Relaxed crystal structures

Na2TeI6 (R-3), relaxed in rev-vdW-DF2:
{"group": "R-3", "cell": {"a": 7.698, "c": 20.179}, "sites": [["Na", "6c", 0, 0, 0.3246], ["Te", "3a", 0, 0, 0], ["I", "18f", 0.0191, 0.3226, 0.0875]]}

IrTeI (P42/mmc), relaxed in rev-vdW-DF2:
{"group": "P4_2/mmc", "cell": {"a": 8.076, "c": 5.349}, "sites": [["Ir", "4j", 0.2528, 0, 0], ["Te", "4l", 0.206, 0, 0.5], ["I", "4k", 0.23, 0.5, 0.5]]}

IrTeI (F-43m), relaxed in rev-vdW-DF2:
{"group": "F-43m", "cell": {"a": 11.262}, "sites": [["Ir", "16e", 0.122, 0.122, 0.122], ["Te", "16e", 0.8903, 0.8903, 0.8903], ["I", "16e", 0.3686, 0.3686, 0.3686]]}

Hg3Te2I2 (R32), relaxed in rev-vdW-DF2:
{"group": "R32", "cell": {"a": 7.329, "c": 16.668}, "sites": [["Hg", "9d", 0.4272, 0, 0], ["Te", "6c", 0, 0, 0.2343], ["I", "3a", 0, 0, 0], ["I", "3b", 0, 0, 0.5]]}

Hg4TeI2 (Fmm2), relaxed in rev-vdW-DF2:
{"group": "Fmm2", "cell": {"a": 23.764, "b": 6.344, "c": 6.414}, "sites": [["Te", "4a", 0, 0, 0], ["Hg", "8d", 0.0726, 0, 0.3291], ["Hg", "8d", 0.1374, 0, 0.6635], ["I", "8d", 0.1955, 0, 1.036]]}

Hg4TeI2 (C2), relaxed in rev-vdW-DF2:
{"group": "C2", "cell": {"a": 22.09, "b": 4.674, "c": 4.635, "beta": 100.3}, "sites": [["Te", "2a", 0, 0, 0], ["Hg", "4c", 0.0695, 0.3815, 0.7503], ["Hg", "4c", 0.1324, 0.7379, 0.4717], ["I", "4c", 0.1977, 0.1022, 0.1725]]}

Hg3TeI2 (P1), relaxed in rev-vdW-DF2:
{"group": "P1", "cell": {"a": 4.577, "b": 4.55, "c": 10.372, "alpha": 88.73, "beta": 85.9, "gamma": 87.52}, "sites": [["Te", "1a", 0, 0, 0], ["Hg", "1a", 0.7302, 0.432, 0.1527], ["Hg", "1a", 0.3573, 0.758, 0.3019], ["Hg", "1a", 0.5484, 0.1204, 0.84], ["I", "1a", -0.0314, 0.1407, 0.4349], ["I", "1a", 0.4319, 0.6105, 0.6779]]}

Hg3TeI (C2/m), relaxed in rev-vdW-DF2:
{"group": "C2/m", "cell": {"a": 11.095, "b": 12.674, "c": 4.839, "beta": 92.5}, "sites": [["Te", "4i", 0.3176, 0, 0.4838], ["Hg", "4i", 0.0926, 0, 0.1867], ["Hg", "8j", 0.2693, 0.1709, 0.8262], ["I", "4h", 0, 0.2174, 0.5]]}

Hg5Te2I2 (C2/m), relaxed in rev-vdW-DF2:
{"group": "C2/m", "cell": {"a": 11.406, "b": 12.642, "c": 4.745, "beta": 90.6}, "sites": [["Te", "4i", 0.2361, 0, 0.0522], ["Hg", "2a", 0, 0, 0], ["Hg", "8j", 0.2538, 0.172, 0.6854], ["I", "4g", 0, 0.2737, 0]]}

Hg3Te2I2 (C2), relaxed in rev-vdW-DF2:
{"group": "C2", "cell": {"a": 12.236, "b": 7.113, "c": 6.876, "beta": 120.51}, "sites": [["Hg", "2a", 0, 0, 0], ["Hg", "4c", 0.1899, 0.6484, 0.4679], ["Te", "4c", 0.2494, 0.8769, 0.2119], ["I", "2a", 0, 0.4181, 0], ["I", "2b", 0, 0.9188, 0.5]]}

Hg3TeI (C2/m), relaxed in vdW-DF-cx:
{"group": "C2/m", "cell": {"a": 11.028, "b": 12.54, "c": 4.734, "beta": 91.77}, "sites": [["Hg", "4i", 0.0934, 0, 0.6831], ["Hg", "8j", 0.2304, 0.3293, 0.6771], ["Te", "4i", 0.3189, 0, 0.9717], ["I", "4g", 0, 0.2172, 0]]}
